Relaxed structures from a DFT study of these cases:
- the reaction MeSO3H → CH3O3S* + H* (by C-H scission; MeSO3H = methanesulfonic acid) on bare W(110)
- the reaction MeSO3H → O3SMe* + H* (by O-H scission; MeSO3H = methanesulfonic acid) on bare W(110)
- methanesulfonic acid adsorbed on bare W(110)

They can include metastable forms and reference structures, such as a clean host or a free molecule. Learned potentials proposed many of the starting structures, and made any amorphous part.

A slab (CH4O3SW64), relaxed in r2SCAN+rVV10 with the first 32 atoms held:
73
Lattice="10.9511 0 0 -3.6504 10.3248 0 0 0 25" pbc="T T F"
W 0.913 1.291 6
W 3.65 1.291 6
W 6.388 1.291 6
W 9.126 1.291 6
W 0 3.872 6
W 2.738 3.872 6
W 5.476 3.872 6
W 8.213 3.872 6
W -0.913 6.453 6
W 1.825 6.453 6
W 4.563 6.453 6
W 7.301 6.453 6
W -1.825 9.034 6
W 0.913 9.034 6
W 3.65 9.034 6
W 6.388 9.034 6
W 0 0 8.235
W 2.738 0 8.235
W 5.476 0 8.235
W 8.213 0 8.235
W -0.913 2.581 8.235
W 1.825 2.581 8.235
W 4.563 2.581 8.235
W 7.301 2.581 8.235
W -1.825 5.162 8.235
W 0.913 5.162 8.235
W 3.65 5.162 8.235
W 6.388 5.162 8.235
W -2.738 7.744 8.235
W 0 7.744 8.235
W 2.738 7.744 8.235
W 5.476 7.744 8.235
W 0.913 1.287 10.477
W 3.649 1.291 10.47
W 6.388 1.291 10.475
W 9.125 1.29 10.481
W -0.002 3.873 10.475
W 2.731 3.883 10.495
W 5.463 3.881 10.476
W 8.212 3.871 10.469
W -0.899 6.445 10.482
W 1.838 6.441 10.503
W 4.568 6.455 10.476
W 7.304 6.453 10.469
W -1.826 9.032 10.474
W 0.912 9.031 10.475
W 3.655 9.037 10.472
W 6.39 9.035 10.479
W 5.467 0.008 12.634
W 1.819 2.54 12.614
W 4.553 2.563 12.625
W 7.29 2.58 12.639
W 10.02 2.56 12.618
W 6.399 5.169 12.622
W 9.119 5.152 12.626
W -2.723 7.741 12.638
W -0.003 7.759 12.637
W 2.774 7.78 12.638
W 5.492 7.757 12.625
W -0.906 10.316 12.641
W 4.563 10.32 12.643
W 7.298 10.317 12.648
W 0.871 5.12 12.758
W 3.708 5.143 12.758
H 1.319 6.962 13.72
O 1.147 4.657 14.833
O 3.495 5.3 14.847
S 2.309 5.005 15.721
H 2.944 2.747 15.791
C 2.701 3.5 16.543
O 2.04 6.033 16.669
H 1.83 3.205 17.125
H 3.553 3.696 17.192

A slab (CH4O3SW64), relaxed in r2SCAN+rVV10 with the first 32 atoms held:
73
Lattice="10.9511 0 0 -3.6504 10.3248 0 0 0 25" pbc="T T F"
W 0.913 1.291 6
W 3.65 1.291 6
W 6.388 1.291 6
W 9.126 1.291 6
W 0 3.872 6
W 2.738 3.872 6
W 5.476 3.872 6
W 8.213 3.872 6
W -0.913 6.453 6
W 1.825 6.453 6
W 4.563 6.453 6
W 7.301 6.453 6
W -1.825 9.034 6
W 0.913 9.034 6
W 3.65 9.034 6
W 6.388 9.034 6
W 0 0 8.235
W 2.738 0 8.235
W 5.476 0 8.235
W 8.213 0 8.235
W -0.913 2.581 8.235
W 1.825 2.581 8.235
W 4.563 2.581 8.235
W 7.301 2.581 8.235
W -1.825 5.162 8.235
W 0.913 5.162 8.235
W 3.65 5.162 8.235
W 6.388 5.162 8.235
W -2.738 7.744 8.235
W 0 7.744 8.235
W 2.738 7.744 8.235
W 5.476 7.744 8.235
W 0.913 1.288 10.479
W 3.652 1.287 10.469
W 6.388 1.293 10.469
W 9.126 1.292 10.482
W -0.001 3.866 10.472
W 2.738 3.866 10.475
W 5.463 3.881 10.476
W 8.213 3.872 10.474
W 1.84 6.445 10.502
W -0.91 6.455 10.475
W 4.551 6.456 10.494
W 7.3 6.455 10.47
W -1.823 9.035 10.474
W 0.924 9.024 10.481
W 3.648 9.036 10.474
W 6.391 9.035 10.477
W 0.007 0.006 12.648
W 5.482 0.011 12.626
W 8.226 0.025 12.616
W -0.908 2.583 12.643
W 1.818 2.562 12.625
W 4.56 2.569 12.622
W 7.3 2.592 12.639
W 0.891 5.115 12.637
W 6.404 5.177 12.625
W 9.117 5.168 12.634
W -2.728 7.74 12.64
W -0.015 7.741 12.638
W 5.512 7.761 12.615
W -0.906 10.311 12.639
W 3.689 5.114 12.756
W 2.764 7.797 12.755
H 1.182 6.762 13.719
O 3.486 5.265 14.845
O 3.326 7.694 14.824
S 3.362 6.483 15.715
H 5.701 6.63 15.819
O 2.288 6.404 16.646
C 4.9 6.604 16.56
H 4.988 5.73 17.202
H 4.883 7.518 17.15

A slab (CH4O3SW64), relaxed in r2SCAN+rVV10 with the first 32 atoms held:
73
Lattice="10.9511 0 0 -3.6504 10.3248 0 0 0 25" pbc="T T F"
W 0.913 1.291 6
W 3.65 1.291 6
W 6.388 1.291 6
W 9.126 1.291 6
W 0 3.872 6
W 2.738 3.872 6
W 5.476 3.872 6
W 8.213 3.872 6
W -0.913 6.453 6
W 1.825 6.453 6
W 4.563 6.453 6
W 7.301 6.453 6
W -1.825 9.034 6
W 0.913 9.034 6
W 3.65 9.034 6
W 6.388 9.034 6
W 0 0 8.235
W 2.738 0 8.235
W 5.476 0 8.235
W 8.213 0 8.235
W -0.913 2.581 8.235
W 1.825 2.581 8.235
W 4.563 2.581 8.235
W 7.301 2.581 8.235
W -1.825 5.162 8.235
W 0.913 5.162 8.235
W 3.65 5.162 8.235
W 6.388 5.162 8.235
W -2.738 7.744 8.235
W 0 7.744 8.235
W 2.738 7.744 8.235
W 5.476 7.744 8.235
W 0.914 1.291 10.482
W 3.651 1.29 10.474
W 6.391 1.29 10.472
W 9.125 1.293 10.479
W -0.002 3.871 10.479
W 2.734 3.87 10.473
W 5.477 3.875 10.475
W 8.213 3.874 10.475
W -0.916 6.453 10.468
W 1.819 6.451 10.473
W 4.55 6.465 10.502
W 7.288 6.46 10.48
W -1.823 9.035 10.467
W 0.924 9.026 10.474
W 3.657 9.024 10.495
W 6.39 9.032 10.476
W 0.023 0.022 12.614
W 2.749 0.001 12.638
W 5.482 0.018 12.624
W 8.216 0.039 12.624
W -0.907 2.591 12.648
W 1.826 2.587 12.643
W 4.573 2.575 12.634
W 7.297 2.59 12.641
W 0.897 5.149 12.626
W 3.615 5.13 12.637
W 6.392 5.154 12.64
W 9.112 5.164 12.639
W -0.012 7.737 12.621
W -2.729 7.754 12.626
W 2.674 7.761 12.75
W 5.52 7.785 12.746
H 5.079 5.985 13.718
O 2.886 7.623 14.846
O 5.193 8.399 14.787
S 4.066 7.987 15.699
H 3.316 10.209 15.774
C 3.61 9.472 16.524
O 4.412 6.979 16.644
H 4.474 9.814 17.089
H 2.781 9.235 17.188

A slab (CH4O3SW64), relaxed in r2SCAN+rVV10 with the first 32 atoms held:
73
Lattice="10.9511 0 0 -3.6504 10.3248 0 0 0 25" pbc="T T F"
W 0.913 1.291 6
W 3.65 1.291 6
W 6.388 1.291 6
W 9.126 1.291 6
W 0 3.872 6
W 2.738 3.872 6
W 5.476 3.872 6
W 8.213 3.872 6
W -0.913 6.453 6
W 1.825 6.453 6
W 4.563 6.453 6
W 7.301 6.453 6
W -1.825 9.034 6
W 0.913 9.034 6
W 3.65 9.034 6
W 6.388 9.034 6
W 0 0 8.235
W 2.738 0 8.235
W 5.476 0 8.235
W 8.213 0 8.235
W -0.913 2.581 8.235
W 1.825 2.581 8.235
W 4.563 2.581 8.235
W 7.301 2.581 8.235
W -1.825 5.162 8.235
W 0.913 5.162 8.235
W 3.65 5.162 8.235
W 6.388 5.162 8.235
W -2.738 7.744 8.235
W 0 7.744 8.235
W 2.738 7.744 8.235
W 5.476 7.744 8.235
W 0.912 1.287 10.471
W 3.651 1.292 10.476
W 6.387 1.292 10.482
W 9.125 1.291 10.479
W 0.001 3.872 10.479
W 2.723 3.881 10.485
W 5.475 3.871 10.475
W 8.211 3.872 10.477
W -0.899 6.443 10.486
W 1.825 6.452 10.477
W 4.568 6.456 10.469
W 7.303 6.454 10.474
W -1.825 9.032 10.474
W 0.911 9.036 10.477
W 3.65 9.035 10.478
W 6.39 9.035 10.48
W 2.74 0.002 12.641
W 5.475 0.007 12.646
W 1.82 2.566 12.624
W 7.293 2.577 12.643
W 10.029 2.568 12.628
W 3.665 5.174 12.619
W 6.385 5.158 12.643
W 9.109 5.152 12.624
W -2.735 7.742 12.64
W 5.476 7.738 12.638
W 0.005 7.763 12.624
W 2.746 7.755 12.628
W -3.649 10.322 12.638
W 4.562 10.322 12.649
W 4.557 2.588 12.651
W 0.915 5.166 12.778
H 2.895 3.793 14.85
O 0.799 5.17 14.939
H 3.161 6.589 15.545
O 2.656 3.839 15.844
S 1.605 4.941 16.151
C 2.554 6.392 16.433
H 1.851 7.206 16.608
O 0.88 4.583 17.315
H 3.177 6.215 17.307

A slab (CH4O3SW64), relaxed in r2SCAN+rVV10 with the first 32 atoms held:
73
Lattice="10.9511 0 0 -3.6504 10.3248 0 0 0 25" pbc="T T F"
W 0.913 1.291 6
W 3.65 1.291 6
W 6.388 1.291 6
W 9.126 1.291 6
W 0 3.872 6
W 2.738 3.872 6
W 5.476 3.872 6
W 8.213 3.872 6
W -0.913 6.453 6
W 1.825 6.453 6
W 4.563 6.453 6
W 7.301 6.453 6
W -1.825 9.034 6
W 0.913 9.034 6
W 3.65 9.034 6
W 6.388 9.034 6
W 0 0 8.235
W 2.738 0 8.235
W 5.476 0 8.235
W 8.213 0 8.235
W -0.913 2.581 8.235
W 1.825 2.581 8.235
W 4.563 2.581 8.235
W 7.301 2.581 8.235
W -1.825 5.162 8.235
W 0.913 5.162 8.235
W 3.65 5.162 8.235
W 6.388 5.162 8.235
W -2.738 7.744 8.235
W 0 7.744 8.235
W 2.738 7.744 8.235
W 5.476 7.744 8.235
W 0.914 1.289 10.48
W 3.649 1.289 10.469
W 6.388 1.29 10.467
W 9.131 1.293 10.473
W -0.001 3.872 10.48
W 2.735 3.863 10.465
W 5.463 3.878 10.474
W 8.214 3.872 10.471
W 1.838 6.445 10.488
W -0.913 6.452 10.467
W 4.554 6.461 10.501
W 7.29 6.462 10.477
W -1.823 9.035 10.473
W 0.922 9.028 10.479
W 3.661 9.026 10.495
W 6.394 9.039 10.474
W 0.005 0.001 12.639
W 5.465 0.032 12.633
W 8.245 0.025 12.639
W 1.82 2.57 12.634
W 4.563 2.565 12.619
W 7.294 2.588 12.633
W 10.036 2.571 12.641
W 0.901 5.149 12.614
W 6.42 5.137 12.606
W -1.822 5.161 12.64
W -2.726 7.747 12.629
W -0.02 7.741 12.629
W -0.906 10.321 12.639
W 3.663 5.142 12.717
W 2.685 7.742 12.732
W 5.516 7.718 12.727
H 3.147 9.593 13.714
O 3.905 5.375 14.903
O 5.286 7.439 14.917
O 2.841 7.57 14.958
S 4.027 6.785 15.342
C 4.077 6.742 17.092
H 4.94 6.147 17.383
H 3.152 6.286 17.438
H 4.17 7.766 17.446

A slab (CH4O3SW64), relaxed in r2SCAN+rVV10 with the first 32 atoms held:
73
Lattice="10.9511 0 0 -3.6504 10.3248 0 0 0 25" pbc="T T F"
W 0.913 1.291 6
W 3.65 1.291 6
W 6.388 1.291 6
W 9.126 1.291 6
W 0 3.872 6
W 2.738 3.872 6
W 5.476 3.872 6
W 8.213 3.872 6
W -0.913 6.453 6
W 1.825 6.453 6
W 4.563 6.453 6
W 7.301 6.453 6
W -1.825 9.034 6
W 0.913 9.034 6
W 3.65 9.034 6
W 6.388 9.034 6
W 0 0 8.235
W 2.738 0 8.235
W 5.476 0 8.235
W 8.213 0 8.235
W -0.913 2.581 8.235
W 1.825 2.581 8.235
W 4.563 2.581 8.235
W 7.301 2.581 8.235
W -1.825 5.162 8.235
W 0.913 5.162 8.235
W 3.65 5.162 8.235
W 6.388 5.162 8.235
W -2.738 7.744 8.235
W 0 7.744 8.235
W 2.738 7.744 8.235
W 5.476 7.744 8.235
W 0.897 1.299 10.485
W 3.65 1.288 10.473
W 6.387 1.291 10.475
W 9.127 1.291 10.479
W 0 3.87 10.478
W 2.74 3.872 10.477
W 5.477 3.872 10.475
W 8.227 3.861 10.485
W -0.913 6.456 10.475
W 1.826 6.456 10.475
W 4.564 6.452 10.481
W 7.3 6.452 10.473
W -1.825 9.036 10.476
W 0.911 9.035 10.48
W 3.651 9.035 10.479
W 6.388 9.033 10.476
W 2.735 0.006 12.642
W 1.84 2.602 12.622
W 4.566 2.58 12.639
W 7.289 2.572 12.622
W -1.822 5.181 12.617
W 0.924 5.178 12.633
W 6.389 5.16 12.642
W -0.002 7.745 12.646
W 2.73 7.738 12.646
W 5.473 7.734 12.641
W 8.211 7.742 12.639
W 1.817 10.32 12.642
W 4.552 10.311 12.625
W 7.298 10.309 12.623
W 3.655 5.159 12.65
W -0.912 2.584 12.786
H 1.135 3.772 14.803
O 9.943 2.509 14.935
H -1.223 5.271 15.52
O 1.009 3.607 15.817
S -0.436 3.147 16.138
C -1.326 4.637 16.405
H 8.583 4.37 16.573
O -0.431 2.346 17.309
H -0.897 5.123 17.279

A slab (CH4O3SW64), relaxed in r2SCAN+rVV10 with the first 32 atoms held:
73
Lattice="10.9511 0 0 -3.6504 10.3248 0 0 0 25" pbc="T T F"
W 0.913 1.291 6
W 3.65 1.291 6
W 6.388 1.291 6
W 9.126 1.291 6
W 0 3.872 6
W 2.738 3.872 6
W 5.476 3.872 6
W 8.213 3.872 6
W -0.913 6.453 6
W 1.825 6.453 6
W 4.563 6.453 6
W 7.301 6.453 6
W -1.825 9.034 6
W 0.913 9.034 6
W 3.65 9.034 6
W 6.388 9.034 6
W 0 0 8.235
W 2.738 0 8.235
W 5.476 0 8.235
W 8.213 0 8.235
W -0.913 2.581 8.235
W 1.825 2.581 8.235
W 4.563 2.581 8.235
W 7.301 2.581 8.235
W -1.825 5.162 8.235
W 0.913 5.162 8.235
W 3.65 5.162 8.235
W 6.388 5.162 8.235
W -2.738 7.744 8.235
W 0 7.744 8.235
W 2.738 7.744 8.235
W 5.476 7.744 8.235
W 0.911 1.29 10.479
W 3.647 1.289 10.471
W 6.385 1.292 10.463
W 9.124 1.294 10.479
W -0.001 3.872 10.477
W 2.733 3.862 10.466
W 5.464 3.878 10.475
W 8.213 3.874 10.473
W 1.839 6.444 10.49
W -0.909 6.457 10.475
W 4.558 6.454 10.497
W 7.293 6.464 10.479
W -1.823 9.035 10.481
W 0.92 9.024 10.476
W 3.653 9.028 10.486
W 6.393 9.035 10.478
W 5.495 0.011 12.627
W 10.929 0.022 12.64
W 8.216 0.056 12.614
W -0.915 2.59 12.647
W 1.809 2.56 12.63
W 4.554 2.565 12.618
W 7.29 2.599 12.639
W -1.817 5.164 12.637
W 0.898 5.154 12.622
W 6.411 5.171 12.615
W 0.039 7.732 12.649
W 2.731 0.004 12.655
W 3.654 5.106 12.726
W 5.5 7.736 12.692
W 2.73 7.8 12.678
W 8.185 7.754 12.661
H -1.268 8.619 13.729
O 4.068 7.741 14.492
O 3.678 5.35 14.864
H 6.192 6.328 15.645
S 3.868 6.651 15.563
C 5.42 6.559 16.381
O 2.833 6.995 16.476
H 5.602 7.524 16.85
H 5.337 5.771 17.128

A slab (CH4O3SW64), relaxed in r2SCAN+rVV10 with the first 32 atoms held:
73
Lattice="10.9511 0 0 -3.6504 10.3248 0 0 0 25" pbc="T T F"
W 0.913 1.291 6
W 3.65 1.291 6
W 6.388 1.291 6
W 9.126 1.291 6
W 0 3.872 6
W 2.738 3.872 6
W 5.476 3.872 6
W 8.213 3.872 6
W -0.913 6.453 6
W 1.825 6.453 6
W 4.563 6.453 6
W 7.301 6.453 6
W -1.825 9.034 6
W 0.913 9.034 6
W 3.65 9.034 6
W 6.388 9.034 6
W 0 0 8.235
W 2.738 0 8.235
W 5.476 0 8.235
W 8.213 0 8.235
W -0.913 2.581 8.235
W 1.825 2.581 8.235
W 4.563 2.581 8.235
W 7.301 2.581 8.235
W -1.825 5.162 8.235
W 0.913 5.162 8.235
W 3.65 5.162 8.235
W 6.388 5.162 8.235
W -2.738 7.744 8.235
W 0 7.744 8.235
W 2.738 7.744 8.235
W 5.476 7.744 8.235
W 0.9 1.3 10.479
W 3.646 1.291 10.472
W 6.381 1.286 10.47
W 9.116 1.298 10.487
W -0.011 3.881 10.49
W 2.739 3.87 10.464
W 5.486 3.864 10.478
W 8.224 3.863 10.496
W 7.313 6.446 10.481
W -0.906 6.466 10.465
W 1.83 6.452 10.478
W 4.564 6.451 10.471
W -1.828 9.038 10.473
W 0.911 9.039 10.478
W 3.65 9.032 10.478
W 6.387 9.034 10.464
W 1.84 2.593 12.629
W 4.548 2.573 12.625
W 0.953 5.168 12.622
W 3.65 5.163 12.643
W 6.36 5.185 12.613
W 2.744 7.736 12.643
W 5.473 7.74 12.643
W -0.008 7.768 12.649
W 8.188 7.764 12.629
W -0.924 10.322 12.64
W 1.806 10.307 12.63
W 4.548 10.297 12.614
W 7.29 10.308 12.629
W -0.871 2.552 12.722
W 7.276 2.577 12.704
W 9.092 5.174 12.765
H -0.289 6.116 13.69
O 9.925 2.617 14.946
O 7.457 2.69 14.917
C 8.78 4.981 15.036
S 8.708 3.32 15.377
H 7.854 5.417 15.418
H -1.31 5.369 15.584
O 8.672 3.181 16.958
H 8.542 2.25 17.2

A slab (CH4O3SW64), relaxed in r2SCAN+rVV10 with the first 32 atoms held:
73
Lattice="10.9511 0 0 -3.6504 10.3248 0 0 0 25" pbc="T T F"
W 0.913 1.291 6
W 3.65 1.291 6
W 6.388 1.291 6
W 9.126 1.291 6
W 0 3.872 6
W 2.738 3.872 6
W 5.475 3.872 6
W 8.213 3.872 6
W -0.913 6.453 6
W 1.825 6.453 6
W 4.563 6.453 6
W 7.301 6.453 6
W -1.825 9.034 6
W 0.913 9.034 6
W 3.65 9.034 6
W 6.388 9.034 6
W 0 0 8.235
W 2.738 0 8.235
W 5.476 0 8.235
W 8.213 0 8.235
W -0.913 2.581 8.235
W 1.825 2.581 8.235
W 4.563 2.581 8.235
W 7.301 2.581 8.235
W -1.825 5.162 8.235
W 0.913 5.162 8.235
W 3.65 5.162 8.235
W 6.388 5.162 8.235
W -2.738 7.744 8.235
W 0 7.744 8.235
W 2.738 7.744 8.235
W 5.475 7.744 8.235
W 0.914 1.292 10.474
W 3.665 1.281 10.487
W 6.388 1.29 10.48
W 9.129 1.293 10.471
W 0 3.87 10.48
W 2.738 3.87 10.474
W 5.474 3.874 10.477
W 8.213 3.872 10.48
W 1.825 6.447 10.468
W -0.914 6.453 10.478
W 4.564 6.454 10.476
W 7.299 6.454 10.482
W -1.827 9.034 10.477
W 0.914 9.035 10.478
W 3.636 9.046 10.486
W 6.387 9.034 10.477
W 8.228 0.011 12.625
W -0.909 2.581 12.638
W 1.827 2.58 12.641
W 4.566 2.6 12.625
W 7.309 2.594 12.628
W -1.823 5.165 12.65
W 0.917 5.164 12.639
W 3.653 5.166 12.645
W 6.39 5.172 12.644
W -0.007 7.733 12.628
W 2.732 7.725 12.62
W 8.207 7.742 12.645
W -0.929 10.315 12.624
W 7.3 10.322 12.643
W 5.467 7.747 12.651
W 1.823 10.321 12.78
H 3.799 8.893 14.838
O 5.461 0.096 14.941
H 1.233 7.732 15.555
O 3.681 9.1 15.834
S 2.299 9.736 16.15
C 1.238 8.368 16.444
H 0.244 8.769 16.638
O 6.06 0.216 17.311
H 1.623 7.832 17.31
